Relaxed point defects in CuAlHg2Te4 (I-42m)

Each is one defect in a periodic cell, named by the atoms that it adds and removes. Nearby atoms may have rearranged, and its site needn't be the most stable one. Unless it was free, the lattice is the bulk crystal's, which may come from another functional.

Cu in place of one Te atom (Al6Cu7Hg12Te23, charge -3), loosely relaxed in r2SCAN+rVV10:
48
Lattice="3.1151 -9.3453 -6.3141 3.1151 9.3453 -6.3141 9.3453 -3.1151 6.3141" pbc="T T T"
Hg 7.884 -0.186 -10.735
Hg 6.416 -2.861 -9.396
Te 4.724 -4.422 -7.827
Te 4.928 1.755 -7.777
Te 8 -1.34 -7.665
Cu 9.343 -3.064 -6.275
Al 6.202 0.004 -6.295
Cu 3.222 3.097 -6.348
Cu 9.354 3.089 -6.283
Al 5.855 -6.24 -6.203
Cu 3.797 -7.312 -5.658
Te 7.743 -4.645 -4.954
Te 4.632 -1.593 -4.87
Te 4.646 4.742 -4.876
Te 13.862 -4.694 -4.841
Te 10.944 -1.558 -4.846
Te 7.772 1.592 -4.82
Hg 5.187 -6.922 -3.326
Hg 6.168 -3.253 -3.054
Hg 3.157 0.033 -3.092
Hg 9.331 -0.007 -3.095
Hg 6.159 3.153 -3.079
Hg 9.103 -6.24 -3.034
Hg 12.532 -2.924 -2.926
Te 1.521 -1.636 -1.461
Te 10.883 -4.68 -1.384
Te 10.962 1.556 -1.394
Te 7.785 4.738 -1.381
Te 11.113 -10.905 -1.328
Te 7.74 -7.968 -1.338
Te 4.577 -4.732 -1.305
Te 7.704 -1.545 -1.339
Te 4.585 1.626 -1.285
Cu 12.405 -6.27 0.017
Al 9.283 3.055 0.02
Cu 12.357 5.969 -0.017
Al 9.481 -9.287 0.081
Al 9.327 -3.115 0.053
Al 3.211 -3.016 0.099
Cu 6.108 -0.01 0.054
Te 10.96 -1.511 1.401
Te 7.66 1.539 1.445
Te 11.365 -8.147 1.504
Te 7.826 -4.763 1.481
Te 4.544 -1.333 1.639
Hg 9.63 -6.506 2.975
Hg 9.437 0.147 3.143
Hg 6.288 -3.016 3.157

Cu in place of one Te atom (Al6Cu7Hg12Te23, charge -2, atomic moments summing to 0.6 μB), loosely relaxed in r2SCAN+rVV10:
48
Lattice="3.1151 -9.3453 -6.3141 3.1151 9.3453 -6.3141 9.3453 -3.1151 6.3141" pbc="T T T"
Hg 7.826 -0.062 -10.625
Hg 6.345 -2.959 -9.381
Te 4.674 -4.533 -7.752
Te 4.947 1.748 -7.823
Te 7.958 -1.361 -7.742
Cu 3.246 3.057 -6.371
Cu 9.383 -3.03 -6.339
Al 6.195 -0.001 -6.323
Cu 9.395 3.049 -6.269
Al 6.01 -6.191 -6.155
Cu 3.737 -7.207 -5.629
Te 7.83 -4.568 -4.941
Te 4.634 -1.594 -4.869
Te 10.936 -1.559 -4.869
Te 4.629 4.693 -4.868
Te 13.893 -4.711 -4.84
Te 7.763 1.577 -4.831
Hg 5.18 -6.591 -3.523
Hg 6.202 -3.17 -3.058
Hg 3.134 0.007 -3.079
Hg 9.33 -0.013 -3.118
Hg 6.151 3.121 -3.074
Hg 9.156 -6.227 -3.023
Hg 12.542 -2.939 -2.956
Te 11.039 -10.927 -1.351
Te 7.682 -7.959 -1.418
Te 10.913 -4.681 -1.375
Te 1.527 -1.631 -1.403
Te 10.968 1.513 -1.393
Te 7.796 4.696 -1.39
Te 4.659 -4.721 -1.281
Te 7.731 -1.529 -1.311
Te 4.583 1.581 -1.245
Al 9.415 -9.278 0.041
Al 9.306 3.033 0.018
Cu 12.377 6.056 0.023
Cu 12.397 -6.276 0.053
Al 3.19 -3.06 0.123
Al 9.342 -3.128 0.058
Cu 6.115 -0.046 0.102
Te 10.986 -1.531 1.405
Te 11.296 -8.153 1.493
Te 7.85 -4.789 1.487
Te 7.673 1.536 1.458
Te 4.515 -1.362 1.649
Hg 9.61 -6.483 3.046
Hg 6.244 -3.078 3.107
Hg 9.408 0.069 3.123

Cu in place of one Al atom (Al5Cu7Hg12Te24, charge -2), relaxed in r2SCAN+rVV10:
48
Lattice="3.1151 -9.3453 -6.3141 3.1151 9.3453 -6.3141 9.3453 -3.1151 6.3141" pbc="T T T"
Cu 6.222 0.005 -12.6
Hg 6.352 -3.047 -9.443
Hg 9.258 -0.117 -9.435
Hg 6.114 3.053 -9.407
Te 4.667 -4.639 -7.729
Te 7.774 -1.556 -7.632
Te 4.679 1.535 -7.628
Cu 9.324 -3.124 -6.357
Al 6.227 -6.236 -6.313
Cu 3.117 -3.108 -6.3
Cu 6.233 -0.005 -6.316
Al 12.423 -0.003 -6.306
Cu 3.13 3.097 -6.342
Cu 9.356 3.1 -6.279
Al 6.236 6.197 -6.31
Te 4.675 -1.554 -5.004
Te 7.78 1.547 -5
Te 4.649 -7.797 -4.884
Te 7.786 -4.635 -4.901
Te 14.027 -4.648 -4.87
Te 10.833 -1.577 -4.915
Te 4.654 4.63 -4.902
Hg 9.323 -6.206 -3.152
Hg 6.092 -3.051 -3.191
Hg 3.195 -0.123 -3.195
Hg 9.275 0.12 -3.203
Hg 6.335 3.041 -3.213
Hg 9.327 6.235 -3.157
Hg 12.503 -2.967 -3.127
Te 10.917 -10.917 -1.397
Te 7.748 -7.783 -1.431
Te 4.698 -4.721 -1.403
Te 10.94 -4.68 -1.424
Te 7.78 -1.554 -1.438
Te 1.539 -1.534 -1.378
Te 4.688 1.541 -1.425
Te 10.929 1.534 -1.393
Te 7.77 4.679 -1.398
Al 9.364 -3.102 -0.009
Cu 6.247 0.001 -0.033
Al 9.366 3.125 0.01
Te 10.921 -7.776 1.391
Te 7.782 -4.68 1.404
Te 4.698 -1.525 1.385
Te 10.947 -1.547 1.426
Te 7.763 1.541 1.402
Hg 9.362 -6.235 3.161
Hg 9.368 0.004 3.158

Cu in place of one Al atom (Al5Cu7Hg12Te24, charge -1, atomic moments summing to 0.8 μB), relaxed in r2SCAN+rVV10:
48
Lattice="3.1151 -9.3453 -6.3141 3.1151 9.3453 -6.3141 9.3453 -3.1151 6.3141" pbc="T T T"
Cu 6.227 0.01 -12.606
Hg 9.28 -0.092 -9.451
Hg 6.325 -3.057 -9.433
Hg 6.133 3.072 -9.426
Te 4.663 -4.641 -7.73
Te 4.698 1.527 -7.65
Te 7.775 -1.538 -7.65
Al 6.228 -6.237 -6.314
Cu 3.115 -3.111 -6.301
Cu 9.321 -3.118 -6.337
Cu 6.236 -0.005 -6.278
Al 12.429 -0.003 -6.317
Cu 3.134 3.089 -6.334
Cu 9.362 3.105 -6.291
Al 6.234 6.203 -6.314
Te 4.664 -1.561 -5.002
Te 7.795 1.561 -4.995
Te 4.647 -7.798 -4.885
Te 7.779 -4.631 -4.9
Te 14.039 -4.646 -4.877
Te 10.836 -1.576 -4.91
Te 4.653 4.621 -4.898
Hg 9.332 -6.21 -3.154
Hg 6.095 -3.05 -3.18
Hg 3.18 -0.115 -3.181
Hg 9.271 0.103 -3.189
Hg 6.321 3.041 -3.196
Hg 12.496 -2.999 -3.128
Te 10.922 -10.922 -1.401
Te 7.747 -7.779 -1.43
Te 4.693 -4.721 -1.4
Te 10.936 -4.685 -1.425
Te 7.771 -1.552 -1.434
Te 1.53 -1.541 -1.38
Te 4.688 1.535 -1.426
Te 10.938 1.531 -1.402
Te 7.767 4.691 -1.405
Al 9.359 -3.105 -0.012
Cu 6.242 -0.002 -0.03
Al 9.364 3.12 0.02
Te 10.92 -7.779 1.39
Te 7.778 -4.682 1.403
Te 4.695 -1.527 1.391
Te 10.95 -1.548 1.421
Te 7.758 1.535 1.397
Hg 9.366 -6.228 3.149
Hg 6.226 -3.105 3.149
Hg 9.361 0.01 3.159

Hg in place of one Te atom (Al6Cu6Hg13Te23, charge +2), relaxed in r2SCAN+rVV10:
48
Lattice="3.1151 -9.3453 -6.3141 3.1151 9.3453 -6.3141 9.3453 -3.1151 6.3141" pbc="T T T"
Hg 6.258 -3.142 -9.576
Hg 9.542 -0.283 -9.159
Hg 5.996 3.325 -9.186
Te 4.656 -4.604 -7.733
Te 7.723 -1.67 -7.668
Te 4.628 1.466 -7.727
Al 6.328 -6.119 -6.41
Cu 3.145 3.074 -6.358
Cu 9.317 -3.159 -6.272
Cu 3.171 -3.08 -6.292
Al 6.247 0.002 -6.254
Al 12.461 -0.027 -6.255
Al 6.231 6.233 -6.292
Hg 4.538 -7.875 -5.359
Te 14.001 -4.638 -4.868
Te 10.82 -1.569 -4.896
Te 4.633 -1.546 -4.874
Te 7.844 1.589 -4.912
Te 4.664 4.609 -4.945
Te 7.803 -4.681 -4.818
Hg 9.446 -6.265 -3.158
Hg 12.317 -3.136 -3.165
Hg 6.248 -3.014 -3.17
Hg 3.141 0.115 -3.157
Hg 6.318 3.177 -3.193
Hg 9.292 6.238 -3.193
Hg 9.336 0.039 -3.114
Te 1.592 -1.533 -1.45
Te 10.929 -10.895 -1.421
Te 7.815 -7.732 -1.372
Te 4.768 -4.651 -1.387
Te 7.771 -1.515 -1.379
Te 10.98 1.537 -1.415
Te 4.751 1.586 -1.411
Te 7.769 4.725 -1.382
Te 10.922 -4.722 -1.347
Cu 12.214 5.954 -0.279
Cu 6.242 -6.227 0.003
Al 9.343 -3.105 0.016
Cu 6.26 0.045 -0.015
Al 9.372 3.108 -0.032
Te 11.012 -7.786 1.384
Te 7.746 -4.682 1.41
Te 10.937 -1.511 1.393
Te 4.669 -1.432 1.372
Te 7.802 1.534 1.381
Hg 9.329 -6.236 3.098
Hg 9.385 0.019 3.144

Hg in place of one Te atom (Al6Cu6Hg13Te23, charge -2), relaxed in r2SCAN+rVV10:
48
Lattice="3.1151 -9.3453 -6.3141 3.1151 9.3453 -6.3141 9.3453 -3.1151 6.3141" pbc="T T T"
Hg 6.617 0.824 -10.132
Hg 6.433 -2.831 -9.331
Te 4.821 -4.469 -7.662
Te 8.002 -1.213 -7.733
Te 4.804 1.76 -7.671
Hg 4.355 -7.685 -6.527
Cu 9.363 -2.9 -6.329
Al 6.189 0.013 -6.259
Cu 3.091 3.133 -6.262
Al 6.437 -6.17 -6.242
Cu 3.125 -3.171 -6.178
Te 7.921 -4.435 -4.861
Te 7.806 1.621 -4.869
Te 4.574 4.762 -4.881
Te 4.656 -1.57 -4.792
Te 10.922 -1.48 -4.838
Te 13.758 -4.784 -4.742
Hg 6.387 -7.736 -4.049
Hg 6.234 3.24 -3.216
Hg 9.276 0.02 -3.094
Hg 9.297 -6.122 -3.012
Hg 6.116 -3.252 -2.973
Hg 3.088 0.004 -3.032
Hg 12.44 -2.895 -2.923
Te 10.741 -10.919 -1.454
Te 4.431 -4.862 -1.51
Te 1.403 -1.596 -1.386
Te 4.831 1.577 -1.425
Te 10.894 1.568 -1.374
Te 7.734 4.767 -1.376
Te 7.726 -7.778 -1.347
Te 10.966 -4.66 -1.257
Te 7.737 -1.569 -1.327
Cu 6.14 -6.155 -0.055
Al 3.148 -3.122 -0.022
Al 9.19 3.038 0.017
Cu 11.996 5.937 -0.045
Al 9.397 -9.2 0.094
Al 9.334 -3.102 0.101
Cu 6.162 -0.075 0.092
Te 7.716 -4.711 1.441
Te 10.914 -1.495 1.508
Te 4.392 -1.358 1.484
Te 7.663 1.497 1.516
Te 11.194 -8.027 1.585
Hg 9.434 -6.396 2.993
Hg 6.03 -3.043 2.966
Hg 9.413 0.13 3.316

Hg in place of one Te atom (Al6Cu6Hg13Te23, charge -1, atomic moments summing to 0.7 μB), relaxed in r2SCAN+rVV10:
48
Lattice="3.1151 -9.3453 -6.3141 3.1151 9.3453 -6.3141 9.3453 -3.1151 6.3141" pbc="T T T"
Hg 6.443 1.172 -10.174
Hg 6.446 -2.865 -9.388
Te 8.01 -1.258 -7.775
Te 4.821 -4.461 -7.661
Te 4.8 1.707 -7.676
Hg 4.398 -7.703 -6.609
Al 6.439 -6.136 -6.261
Cu 9.354 -2.915 -6.325
Al 6.225 -0.033 -6.273
Cu 3.096 3.164 -6.275
Cu 3.119 -3.197 -6.156
Te 7.814 1.596 -4.885
Te 4.62 4.744 -4.899
Te 7.919 -4.467 -4.835
Te 4.664 -1.586 -4.805
Te 10.911 -1.513 -4.816
Te 13.812 -4.728 -4.733
Hg 6.239 -7.708 -3.953
Hg 6.268 3.214 -3.214
Hg 3.112 0.01 -3.051
Hg 9.258 0.001 -3.085
Hg 9.302 -6.184 -2.995
Hg 6.103 -3.257 -2.97
Hg 12.369 -2.952 -2.884
Te 10.751 -10.918 -1.478
Te 4.443 -4.874 -1.484
Te 1.431 -1.598 -1.402
Te 4.83 1.581 -1.397
Te 10.896 1.571 -1.392
Te 7.731 4.754 -1.362
Te 7.722 -7.808 -1.318
Te 7.72 -1.569 -1.322
Te 10.933 -4.701 -1.222
Cu 12.02 5.947 -0.092
Cu 6.178 -6.153 -0.039
Al 3.177 -3.1 -0.02
Al 9.244 3.067 0.024
Al 9.401 -9.25 0.107
Al 9.321 -3.096 0.11
Cu 6.174 -0.052 0.099
Te 7.714 -4.696 1.467
Te 10.944 -1.492 1.484
Te 4.402 -1.326 1.487
Te 7.697 1.52 1.504
Te 11.187 -8.045 1.601
Hg 9.431 -6.391 2.993
Hg 5.983 -3.044 2.979
Hg 9.424 0.135 3.298

Hg in place of one Al atom (Al5Cu6Hg13Te24, charge -1), relaxed in r2SCAN+rVV10:
48
Lattice="3.1151 -9.3453 -6.3141 3.1151 9.3453 -6.3141 9.3453 -3.1151 6.3141" pbc="T T T"
Hg 6.263 -3.11 -9.503
Hg 9.324 -0.052 -9.493
Hg 6.189 3.112 -9.469
Te 7.905 -1.7 -7.795
Te 4.534 1.673 -7.793
Te 4.65 -4.644 -7.733
Al 6.224 -6.225 -6.316
Cu 9.363 -3.171 -6.334
Cu 15.563 -3.108 -6.292
Hg 6.231 -0.001 -6.29
Al 12.413 -0.018 -6.32
Al 6.242 6.203 -6.308
Te 4.647 -7.799 -4.904
Te 7.796 -4.64 -4.903
Te 14.026 -4.644 -4.887
Te 10.81 -1.576 -4.93
Te 4.665 4.619 -4.911
Te 4.52 -1.709 -4.844
Te 7.935 1.703 -4.841
Hg 9.329 -6.218 -3.159
Hg 12.437 -3.053 -3.187
Hg 6.177 -3.113 -3.135
Hg 3.122 -0.054 -3.134
Hg 9.34 0.052 -3.143
Hg 6.27 3.107 -3.145
Te 10.917 -10.923 -1.396
Te 7.749 -7.777 -1.435
Te 4.7 -4.738 -1.386
Te 10.932 -4.687 -1.426
Te 1.519 -1.551 -1.359
Te 7.786 -1.546 -1.422
Te 4.691 1.542 -1.41
Te 10.933 1.56 -1.381
Te 7.802 4.687 -1.391
Cu 12.4 -6.277 -0.02
Cu 6.312 -6.191 0.012
Al 9.385 -3.09 -0.005
Cu 6.252 0.006 -0.03
Cu 12.438 0.03 0
Al 9.358 3.117 0.016
Te 10.88 -7.787 1.385
Te 7.812 -4.651 1.413
Te 4.722 -1.534 1.369
Te 10.954 -1.525 1.427
Te 7.76 1.537 1.403
Hg 9.359 -6.23 3.161
Hg 6.221 -3.102 3.152
Hg 9.345 -0.001 3.158

Al in place of one Te atom (Al7Cu6Hg12Te23, charge +3), relaxed in r2SCAN+rVV10:
48
Lattice="3.1151 -9.3453 -6.3141 3.1151 9.3453 -6.3141 9.3453 -3.1151 6.3141" pbc="T T T"
Hg 6.328 -2.991 -9.644
Hg 6.247 3.08 -9.482
Hg 9.636 -0.453 -9.097
Te 4.67 -4.568 -7.764
Te 4.702 1.549 -7.749
Te 7.721 -1.699 -7.61
Al 6.279 -6.11 -6.41
Cu 3.178 3.101 -6.363
Cu 3.115 -3.115 -6.305
Cu 9.3 3.108 -6.324
Al 6.232 6.206 -6.296
Cu 9.307 -3.181 -6.227
Al 6.226 0.01 -6.244
Al 12.402 -0.004 -6.221
Al 3.693 -7.109 -5.804
Te 13.953 -4.594 -4.858
Te 4.638 -1.602 -4.901
Te 10.809 -1.591 -4.867
Te 7.793 1.613 -4.879
Te 4.668 4.622 -4.91
Te 7.775 -4.704 -4.814
Hg 9.243 6.003 -3.317
Hg 3.215 0.072 -3.202
Hg 9.383 -6.274 -3.13
Hg 12.346 -3.062 -3.07
Hg 6.25 -3.045 -3.13
Hg 9.313 0.05 -3.14
Hg 6.268 3.171 -3.102
Hg 12.47 3.239 -3.011
Te 10.963 -10.82 -1.395
Te 7.764 -7.77 -1.37
Te 4.703 -4.689 -1.445
Te 10.911 -4.722 -1.38
Te 7.769 -1.504 -1.381
Te 1.638 -1.422 -1.359
Te 10.974 1.523 -1.41
Te 4.704 1.557 -1.358
Te 7.785 4.734 -1.336
Cu 12.265 6.07 -0.154
Al 9.353 -3.098 -0.013
Cu 6.267 0.038 0.005
Al 9.392 3.094 -0.015
Te 10.938 -7.752 1.424
Te 7.829 -4.781 1.354
Te 4.725 -1.493 1.377
Te 10.995 -1.544 1.358
Te 7.779 1.559 1.393
Hg 9.477 0.074 3.016

Al in place of one Te atom (Al7Cu6Hg12Te23, charge -1), relaxed in r2SCAN+rVV10:
48
Lattice="3.1151 -9.3453 -6.3141 3.1151 9.3453 -6.3141 9.3453 -3.1151 6.3141" pbc="T T T"
Hg 7.858 -0.318 -10.293
Hg 6.352 -3.062 -9.432
Te 4.649 -4.485 -7.782
Te 7.936 -1.477 -7.673
Te 4.772 1.671 -7.699
Al 6.204 -6.176 -6.467
Cu 9.415 -3.149 -6.265
Al 6.222 -0.003 -6.289
Cu 3.168 3.124 -6.294
Cu 3.198 9.087 -6.189
Al 4.353 -7.575 -5.446
Te 7.805 -4.678 -4.938
Te 4.655 -1.596 -4.888
Te 10.929 -1.56 -4.884
Te 7.867 1.568 -4.905
Te 4.707 4.709 -4.914
Te 13.933 -4.726 -4.836
Hg 3.706 -6.517 -3.264
Hg 6.334 3.18 -3.204
Hg 6.232 -3.179 -3.136
Hg 9.351 -0.023 -3.115
Hg 3.192 0.054 -3.132
Hg 9.187 -6.303 -3.027
Hg 12.497 -2.997 -3.036
Te 7.667 -8.028 -1.502
Te 10.882 -4.669 -1.417
Te 1.633 -1.597 -1.434
Te 7.733 -1.53 -1.369
Te 10.964 1.537 -1.39
Te 4.794 1.604 -1.44
Te 7.849 4.728 -1.393
Te 4.768 -4.716 -1.298
Te 11.132 -10.924 -1.179
Cu 6.388 -6.33 -0.02
Cu 12.389 -6.193 0.018
Al 9.347 -3.093 0.025
Al 9.318 3.034 0.025
Al 9.39 -9.231 0.057
Al 3.277 -3.055 0.073
Cu 6.183 -0.013 0.051
Te 7.759 -4.661 1.437
Te 10.955 -1.516 1.426
Te 11.024 -7.802 1.509
Te 7.714 1.518 1.458
Te 4.563 -1.307 1.591
Hg 9.378 -6.241 3.11
Hg 6.238 -2.963 3.149
Hg 9.386 0.035 3.183

Al in place of one Te atom (Al7Cu6Hg12Te23, charge -3), loosely relaxed in r2SCAN+rVV10:
48
Lattice="3.1151 -9.3453 -6.3141 3.1151 9.3453 -6.3141 9.3453 -3.1151 6.3141" pbc="T T T"
Hg 6.322 -2.966 -9.395
Te 4.726 -4.567 -7.734
Te 7.913 -1.449 -7.684
Te 4.723 1.66 -7.621
Cu 9.374 -3.076 -6.312
Al 6.212 -0.037 -6.271
Cu 3.093 3.144 -6.267
Al 6.087 -6.32 -6.148
Al 4.406 -7.999 -5.289
Te 13.971 -4.683 -4.887
Te 7.825 -4.629 -4.932
Te 10.931 -1.552 -4.892
Te 7.818 1.578 -4.88
Te 4.643 4.717 -4.896
Te 4.632 -1.603 -4.848
Hg 5.923 -8.788 -3.459
Hg 3.541 -6.589 -3.418
Hg 6.23 3.155 -3.159
Hg 9.229 -6.222 -3.092
Hg 6.2 -3.246 -3.103
Hg 12.565 -2.993 -3.074
Hg 3.135 0.041 -3.091
Hg 9.38 0.014 -3.126
Te 1.477 -1.576 -1.452
Te 10.889 -10.97 -1.435
Te 7.735 -7.832 -1.377
Te 4.622 -4.77 -1.385
Te 10.924 -4.648 -1.427
Te 7.76 -1.546 -1.421
Te 4.711 1.614 -1.401
Te 10.932 1.592 -1.386
Te 7.807 4.726 -1.407
Cu 12.328 6.093 -0.07
Al 9.394 -9.296 -0.001
Cu 6.247 -6.233 0.004
Cu 12.453 -6.211 -0.038
Al 3.139 -3.1 -0.037
Al 9.339 -3.108 0.009
Cu 6.188 -0.017 -0.042
Al 9.272 3.076 0.052
Te 10.995 -7.807 1.378
Te 7.74 -4.671 1.396
Te 4.58 -1.466 1.36
Te 10.894 -1.519 1.446
Te 7.687 1.493 1.447
Hg 9.42 -6.267 3.028
Hg 6.155 -2.963 3.038
Hg 9.362 0.065 3.253

Al in place of one Te atom (Al7Cu6Hg12Te23, charge +2, atomic moments summing to 0.6 μB), relaxed in r2SCAN+rVV10:
48
Lattice="3.1151 -9.3453 -6.3141 3.1151 9.3453 -6.3141 9.3453 -3.1151 6.3141" pbc="T T T"
Hg 6.394 2.639 -9.721
Hg 6.286 -3.024 -9.58
Hg 9.645 -0.346 -9.093
Te 4.649 -4.494 -7.756
Te 4.689 1.646 -7.676
Te 7.724 -1.624 -7.626
Al 6.201 -6.212 -6.487
Cu 3.109 3.166 -6.301
Al 6.254 6.2 -6.312
Cu 9.287 -3.134 -6.234
Al 6.185 0.031 -6.234
Al 12.479 0.075 -6.155
Al 4.023 -7.575 -5.731
Te 7.707 -4.711 -4.907
Te 4.635 -1.614 -4.894
Te 10.847 -1.568 -4.876
Te 7.829 1.603 -4.903
Te 4.664 4.669 -4.899
Te 13.907 -4.609 -4.813
Hg 9.337 -6.195 -3.19
Hg 3.233 0.1 -3.225
Hg 6.339 3.211 -3.17
Hg 9.318 6.151 -3.228
Hg 6.182 -3.171 -3.098
Hg 9.322 0.024 -3.132
Hg 12.37 -2.976 -3
Te 4.575 -4.791 -1.496
Te 4.772 1.594 -1.451
Te 10.886 -4.695 -1.39
Te 7.732 -1.536 -1.421
Te 1.651 -1.425 -1.378
Te 10.928 1.569 -1.398
Te 11.041 -10.776 -1.314
Te 7.82 -7.719 -1.338
Te 7.774 4.787 -1.349
Cu 12.211 5.939 -0.188
Cu 6.18 -6.182 -0.027
Cu 12.392 -6.213 0.029
Al 9.323 -3.088 -0.011
Cu 6.251 0.038 -0.041
Al 9.332 3.122 0
Te 7.786 -4.723 1.39
Te 4.709 -1.459 1.379
Te 10.943 -1.523 1.378
Te 7.74 1.552 1.389
Te 11.003 -7.747 1.55
Hg 9.475 0.146 3.064
Hg 9.367 -6.157 3.246

Al in place of one Te atom (Al7Cu6Hg12Te23, charge -2, atomic moments summing to 0.5 μB), loosely relaxed in r2SCAN+rVV10:
48
Lattice="3.1151 -9.3453 -6.3141 3.1151 9.3453 -6.3141 9.3453 -3.1151 6.3141" pbc="T T T"
Hg 6.294 2.365 -9.711
Hg 6.364 -2.925 -9.38
Te 4.743 -4.547 -7.76
Te 7.966 -1.358 -7.754
Te 4.606 1.582 -7.544
Al 6.18 -6.307 -6.303
Cu 3.133 -3.139 -6.309
Cu 9.331 -3.032 -6.328
Al 6.241 -0.058 -6.272
Al 4.483 -7.922 -5.334
Te 7.817 -4.639 -4.957
Te 13.983 -4.665 -4.88
Te 10.918 -1.546 -4.882
Te 7.823 1.581 -4.892
Te 4.635 4.735 -4.899
Te 4.67 -1.629 -4.848
Hg 6.083 -8.506 -3.459
Hg 6.247 3.18 -3.197
Hg 9.282 -6.214 -3.141
Hg 6.178 -3.303 -3.085
Hg 12.479 -3.056 -3.08
Hg 3.151 0.028 -3.141
Hg 9.332 -0.004 -3.118
Te 4.541 -4.881 -1.491
Te 10.901 -10.906 -1.422
Te 10.927 -4.703 -1.381
Te 7.746 -1.595 -1.414
Te 1.531 -1.545 -1.418
Te 4.767 1.57 -1.447
Te 10.912 1.587 -1.399
Te 7.773 4.752 -1.406
Te 7.822 -7.753 -1.299
Al 3.178 -3.15 -0.053
Cu 12.328 6.13 -0.085
Cu 6.208 -6.179 -0.001
Al 9.343 -3.125 0.019
Cu 6.185 -0.067 -0.019
Al 9.283 3.114 0.02
Al 9.425 -9.279 0.076
Cu 12.4 0.076 0.084
Te 7.728 -4.658 1.428
Te 4.545 -1.464 1.393
Te 7.711 1.503 1.405
Te 11.057 -7.819 1.502
Te 10.885 -1.52 1.453
Hg 9.399 -6.242 3.075
Hg 6.141 -2.971 3.066
Hg 9.37 0.098 3.227

Al in place of one Cu atom (Al7Cu5Hg12Te24, charge +2), relaxed in r2SCAN+rVV10:
48
Lattice="3.1151 -9.3453 -6.3141 3.1151 9.3453 -6.3141 9.3453 -3.1151 6.3141" pbc="T T T"
Hg 6.341 -3.158 -9.425
Hg 9.416 -0.123 -9.394
Hg 6.111 3.198 -9.395
Te 4.639 -4.623 -7.722
Te 7.805 -1.586 -7.666
Te 4.651 1.57 -7.687
Al 6.235 -6.221 -6.371
Al 3.12 -9.338 -6.312
Cu 9.321 -3.142 -6.293
Al 6.223 -0.003 -6.269
Al 12.448 0.007 -6.264
Cu 3.122 3.108 -6.315
Al 6.243 6.225 -6.257
Te 7.778 -4.671 -4.903
Te 4.634 -1.595 -4.895
Te 10.842 -1.581 -4.923
Te 7.822 1.596 -4.916
Te 4.643 4.633 -4.912
Te 4.673 -7.781 -4.825
Te 14.008 -4.656 -4.836
Hg 9.33 -6.222 -3.168
Hg 6.229 -3.111 -3.153
Hg 9.307 0.005 -3.162
Hg 3.193 0.106 -3.213
Hg 6.24 3.098 -3.168
Hg 12.324 3.052 -3.226
Hg 9.281 6.106 -3.214
Hg 12.36 -2.989 -3.091
Te 10.91 -10.897 -1.488
Te 1.551 -1.562 -1.483
Te 7.78 -7.777 -1.409
Te 4.683 -4.679 -1.401
Te 10.927 -4.715 -1.424
Te 7.762 -1.54 -1.415
Te 4.722 1.527 -1.388
Te 10.932 1.502 -1.404
Te 7.736 4.697 -1.395
Al 9.344 3.106 -0.062
Cu 6.221 -6.24 -0.035
Cu 12.462 -6.207 -0.008
Al 9.351 -3.121 -0.039
Cu 6.273 0.007 -0.004
Te 7.751 -4.7 1.345
Te 10.933 -7.735 1.394
Te 4.732 -1.517 1.398
Te 10.929 -1.542 1.371
Te 7.771 1.564 1.394
Hg 9.454 0.083 3.065
